Relaxed structures: I-4 ZnIn2Se4(100) on Pm-3m SrZrO3(100)

1 cell of ZnIn2Se4(100) on 4 of SrZrO3(100), with [010] along [011]; the film is strained by +2.6% and +1.4% in the plane and −2.2% along its normal. The learned potential PET-MAD placed the film on the substrate, for up to three pairs of terminations. DFT then relaxed up to 6 Å on each side of the interface, with the rest of the substrate held and the rest of the film rigid, and the same atoms of each slab alone.

The interface (16 In, 60 O, 32 Se, 20 Sr, 8 Zn and 20 Zr atoms), relaxed in r2SCAN+rVV10:
156
Lattice="4.1398 4.1398 0 -8.2797 8.2797 0 0 0 57.6" pbc="T T F"
O 0.002 2.064 7.028
O -2.065 4.136 7.027
O 2.075 4.136 7.027
O -4.138 6.204 7.028
Zr -2.072 6.205 7.015
O 0.002 6.204 7.028
Zr 2.068 6.205 7.015
O -6.204 8.276 7.027
O -2.064 8.276 7.027
Zr -6.212 10.345 7.015
O -4.138 10.344 7.028
Zr -2.072 10.345 7.015
Sr -0.008 4.134 8.848
Sr 4.132 4.134 8.848
Sr -4.148 8.274 8.848
Sr -0.008 8.274 8.848
O -2.065 2.068 8.968
O -6.205 6.208 8.968
O -2.065 6.208 8.968
O -6.205 10.348 8.968
Zr -2.069 2.069 11.06
O 0.004 2.07 11.055
Zr 2.07 2.069 11.06
O -2.056 4.139 11.056
O 2.084 4.139 11.056
Zr -6.209 6.209 11.06
O -4.136 6.21 11.055
Zr -2.069 6.209 11.06
O 0.004 6.21 11.055
O -6.196 8.279 11.056
O -2.056 8.279 11.056
O -4.136 10.35 11.055
Sr 0 0 13.105
O -2.07 2.07 13.105
O 2.07 2.07 13.105
Sr -4.14 4.14 13.105
Sr 0 4.14 13.105
O -6.21 6.21 13.105
O -2.07 6.21 13.105
Sr -4.14 8.28 13.105
Zr -2.07 2.07 15.175
O 0 2.07 15.175
Zr 2.07 2.07 15.175
O -2.07 4.14 15.175
O 2.07 4.14 15.175
Zr -6.21 6.21 15.175
O -4.14 6.21 15.175
Zr -2.07 6.21 15.175
O 0 6.21 15.175
O -6.21 8.28 15.175
O -2.07 8.28 15.175
O -4.14 10.35 15.175
Sr 0 0 17.245
O -2.07 2.07 17.245
O 2.07 2.07 17.245
Sr -4.14 4.14 17.245
Sr 0 4.14 17.245
O -6.21 6.21 17.245
O -2.07 6.21 17.245
Sr -4.14 8.28 17.245
Zr -2.07 2.07 19.315
O 0 2.07 19.315
Zr 2.07 2.07 19.315
O -2.07 4.14 19.315
O 2.07 4.14 19.315
Zr -6.21 6.21 19.315
O -4.14 6.21 19.315
Zr -2.07 6.21 19.315
O 0 6.21 19.315
O -6.21 8.28 19.315
O -2.07 8.28 19.315
O -4.14 10.35 19.315
Sr -4.086 4.117 21.318
Sr -0.101 4.15 21.32
Sr -4.239 8.285 21.33
Sr -4.132 12.336 21.324
O -2.091 2.265 21.357
O -2.022 6.033 21.371
O -6.261 6.407 21.424
O -6.025 10.228 21.411
O -0.01 1.58 23.232
O 1.621 4.13 23.24
O -2.497 8.282 23.216
Zr -2.038 2.069 23.419
O -4.12 5.782 23.397
Zr -2.057 6.214 23.441
O 0.018 6.619 23.352
Zr 2.067 2.094 23.511
Zr -6.188 6.229 23.522
O -1.646 4.136 23.583
O -5.784 8.277 23.694
O -4.143 10.759 23.709
Sr 0.152 4.274 25.298
Sr -0.035 8.2 25.25
Sr -3.846 8.275 25.315
Sr -0.031 0.291 25.354
O 2.055 5.942 25.449
O 1.547 2.251 25.481
O -1.937 6.486 25.469
O -1.914 9.899 25.523
Se -4.309 6.149 27.691
Se -4.564 10.403 27.715
In -2.373 10.374 28.969
Zn -5.886 10.295 29.632
In -2.809 6.368 29.697
Se 1.922 4.232 30.521
Se -2.225 4.002 30.636
Se -6.234 8.24 30.775
Se -2.186 8.49 30.931
In 3.996 4.186 32.138
Zn -0.065 8.262 32.136
In -0.111 4.165 32.156
Se -4.251 6.303 33.336
Se -4.343 10.214 33.463
Se 0.054 6.32 33.613
Se -0.204 2.091 33.736
Zn 1.96 2.075 34.926
In -2.197 6.249 34.923
In -2.183 10.372 34.938
Se 1.947 4.228 36.126
Se -2.264 4.013 36.253
Se -6.156 8.39 36.403
Se -2.274 8.301 36.525
In -0.113 4.162 37.727
In 4.013 4.179 37.713
Zn -0.109 8.285 37.715
Se -4.263 6.298 38.916
Se -4.334 10.222 39.042
Se 0.054 6.32 39.193
Se -0.204 2.091 39.315
Zn 1.96 2.075 40.505
In -2.197 6.249 40.503
In -2.183 10.372 40.517
Se 1.947 4.228 41.706
Se -2.264 4.013 41.832
Se -6.156 8.39 41.983
Se -2.274 8.301 42.105
In -0.113 4.162 43.307
In 4.013 4.179 43.292
Zn -0.109 8.285 43.295
Se -4.263 6.298 44.495
Se -4.334 10.222 44.622
Se 0.054 6.32 44.772
Se -0.204 2.091 44.895
Zn 1.99 2.063 46.075
In -2.21 6.251 46.083
In -2.186 10.355 46.095
Se 1.777 4.172 47.311
Se -2.163 4.036 47.416
Se -6.175 8.368 47.589
Se -2.248 8.308 47.71
In -0.237 0.66 48.525
Zn -0.048 7.746 48.62
In -0.187 4.266 49.202
Se -0.117 6.403 50.504
Se -0.047 2.082 50.55

The strained slab of I-4 ZnIn2Se4(100) alone (16 In, 32 Se and 8 Zn atoms), relaxed in r2SCAN+rVV10:
56
Lattice="4.1398 4.1398 0 -8.2797 8.2797 0 0 0 36" pbc="T T F"
Se -4.235 6.127 6.567
Se -4.42 10.37 6.613
In -2.279 10.427 7.896
Zn -5.743 10.261 8.508
In -2.812 6.355 8.586
Se 1.952 4.193 9.404
Se -2.221 4.007 9.521
Se -6.174 8.241 9.715
Se -2.178 8.468 9.805
In -0.085 4.148 11.034
In 4.016 4.175 11.018
Zn -0.062 8.238 11.022
Se -4.237 6.278 12.221
Se -4.325 10.205 12.351
Se 0.07 6.305 12.499
Se -0.188 2.075 12.621
Zn 1.976 2.06 13.811
In -2.181 6.233 13.808
In -2.168 10.356 13.823
Se 1.963 4.212 15.012
Se -2.249 3.997 15.138
Se -6.14 8.375 15.289
Se -2.258 8.285 15.411
In -0.098 4.146 16.613
In 4.029 4.163 16.598
Zn -0.094 8.269 16.601
Se -4.247 6.282 17.801
Se -4.319 10.207 17.928
Se 0.07 6.305 18.078
Se -0.188 2.075 18.201
Zn 1.976 2.06 19.391
In -2.181 6.233 19.388
In -2.168 10.356 19.403
Se 1.963 4.212 20.591
Se -2.249 3.997 20.718
Se -6.14 8.375 20.868
Se -2.258 8.285 20.99
In -0.098 4.146 22.192
In 4.029 4.163 22.178
Zn -0.094 8.269 22.18
Se -4.247 6.282 23.381
Se -4.319 10.207 23.507
Se 0.07 6.305 23.658
Se -0.188 2.075 23.78
Zn 2.005 2.048 24.961
In -2.195 6.235 24.968
In -2.17 10.339 24.98
Se 1.792 4.156 26.197
Se -2.148 4.02 26.302
Se -6.159 8.353 26.474
Se -2.233 8.292 26.596
In -0.222 0.644 27.41
Zn -0.033 7.73 27.505
In -0.172 4.251 28.087
Se -0.032 2.067 29.436
Se -0.102 6.388 29.39

The interface (16 In, 60 O, 32 Se, 20 Sr, 8 Zn and 20 Zr atoms), relaxed in r2SCAN+rVV10:
156
Lattice="4.1398 4.1398 0 -8.2797 8.2797 0 0 0 57.6" pbc="T T F"
O 2.052 2.053 6.913
O -2.088 6.193 6.913
O 2.052 6.193 6.913
O -2.088 10.333 6.913
Sr 0.012 0.011 7.224
Sr -4.128 4.151 7.224
Sr 0.012 4.151 7.224
Sr -4.128 8.29 7.224
Zr 2.069 2.069 8.938
Zr -2.071 6.209 8.938
Zr 2.069 6.209 8.938
Zr -2.071 10.349 8.938
O -0.002 2.063 8.995
O -2.073 4.137 8.995
O 2.067 4.137 8.995
O -4.142 6.203 8.995
O -0.002 6.203 8.995
O -6.213 8.277 8.995
O -2.073 8.277 8.995
O -4.142 10.342 8.995
O 2.069 2.069 11.07
Sr 0 4.137 11.131
O -2.07 6.209 11.07
O 2.069 6.209 11.07
Sr -4.14 8.277 11.131
Sr 0 8.277 11.131
O -2.07 10.348 11.07
Sr -4.14 12.417 11.131
Zr -2.07 2.07 13.126
O 0 2.07 13.126
Zr 2.07 2.07 13.126
O -2.07 4.14 13.126
O 2.07 4.14 13.126
Zr -6.21 6.21 13.126
O -4.14 6.21 13.126
Zr -2.07 6.21 13.126
O 0 6.21 13.126
O -6.21 8.28 13.126
O -2.07 8.28 13.126
O -4.14 10.35 13.126
Sr 0 0 15.196
O -2.07 2.07 15.196
O 2.07 2.07 15.196
Sr -4.14 4.14 15.196
Sr 0 4.14 15.196
O -6.21 6.21 15.196
O -2.07 6.21 15.196
Sr -4.14 8.28 15.196
Zr -2.07 2.07 17.266
O 0 2.07 17.266
Zr 2.07 2.07 17.266
O -2.07 4.14 17.266
O 2.07 4.14 17.266
Zr -6.21 6.21 17.266
O -4.14 6.21 17.266
Zr -2.07 6.21 17.266
O 0 6.21 17.266
O -6.21 8.28 17.266
O -2.07 8.28 17.266
O -4.14 10.35 17.266
Sr 0 0 19.336
O -2.07 2.07 19.336
O 2.07 2.07 19.336
Sr -4.14 4.14 19.336
Sr 0 4.14 19.336
O -6.21 6.21 19.336
O -2.07 6.21 19.336
Sr -4.14 8.28 19.336
O 0.005 6.666 21.234
O -5.759 8.291 21.222
O -1.647 4.121 21.399
O 1.629 4.11 21.409
Zr -6.213 6.246 21.391
Zr -2.038 6.212 21.392
Zr 2.045 6.196 21.376
Zr -6.218 10.327 21.373
O -4.149 10.784 21.408
O -0.025 1.634 21.457
O -4.121 5.825 21.492
O -2.464 8.308 21.487
O -1.709 6.135 23.434
Sr -4.103 4.111 23.48
Sr -0.032 4.114 23.545
O 1.75 6.144 23.458
O -6.236 6.639 23.453
Sr -4.173 8.293 23.503
O -6.194 10.076 23.461
Sr -4.158 12.396 23.578
O -2.026 8.323 24.947
O -2.107 4.148 25.181
O -0.05 2.076 25.267
O -4.107 6.258 25.306
O -4.147 10.287 25.336
O 2.059 4.096 25.361
Zr -6.208 6.246 25.394
Zr 2.013 6.165 25.417
Zr -2.029 6.279 25.395
Zr -6.224 10.278 25.416
O -0.01 6.232 25.831
O -6.275 8.269 25.798
Se -1.969 4.14 27.742
Se -2.254 8.285 27.875
In -0.035 8.235 29.072
Zn -3.59 8.162 29.787
In -0.697 4.238 29.927
Se -4.119 10.378 30.643
Se 0.007 1.865 30.753
Se -3.987 6.1 30.895
Se 0.076 6.379 31.042
Zn -1.959 1.968 32.258
In -6.182 6.187 32.251
In -6.155 10.302 32.271
Se -2.01 4.155 33.458
Se -2.105 8.076 33.585
Se 2.292 4.178 33.735
Se -6.245 8.228 33.857
In 0.041 4.106 35.044
Zn -4.082 8.212 35.047
In -4.086 4.089 35.059
Se -4.095 10.365 36.248
Se -0.027 1.87 36.374
Se -3.918 6.248 36.525
Se -0.036 6.158 36.647
Zn 2.128 6.142 37.837
In -6.169 6.176 37.834
In -6.155 10.299 37.849
Se -2.025 4.155 39.037
Se -2.097 8.08 39.164
Se 2.292 4.178 39.314
Se -6.245 8.228 39.437
In -4.086 4.089 40.639
In 0.041 4.106 40.624
Zn -4.082 8.212 40.627
Se -4.095 10.365 41.827
Se -0.027 1.87 41.954
Se -3.918 6.248 42.104
Se -0.036 6.158 42.226
Zn 2.128 6.142 43.416
In -6.169 6.176 43.414
In -6.155 10.299 43.428
Se -2.025 4.155 44.617
Se -2.097 8.08 44.743
Se 2.292 4.178 44.894
Se -6.245 8.228 45.016
In 0.028 4.108 46.204
Zn -4.052 8.2 46.197
In 0.052 8.212 46.216
Se -4.265 10.309 47.433
Se 0.074 1.893 47.538
Se -3.937 6.225 47.71
Se -0.011 6.165 47.832
In -6.279 6.797 48.646
Zn 2.19 5.603 48.741
In 2.05 2.124 49.323
Se 2.12 4.261 50.626
Se -6.089 8.219 50.672
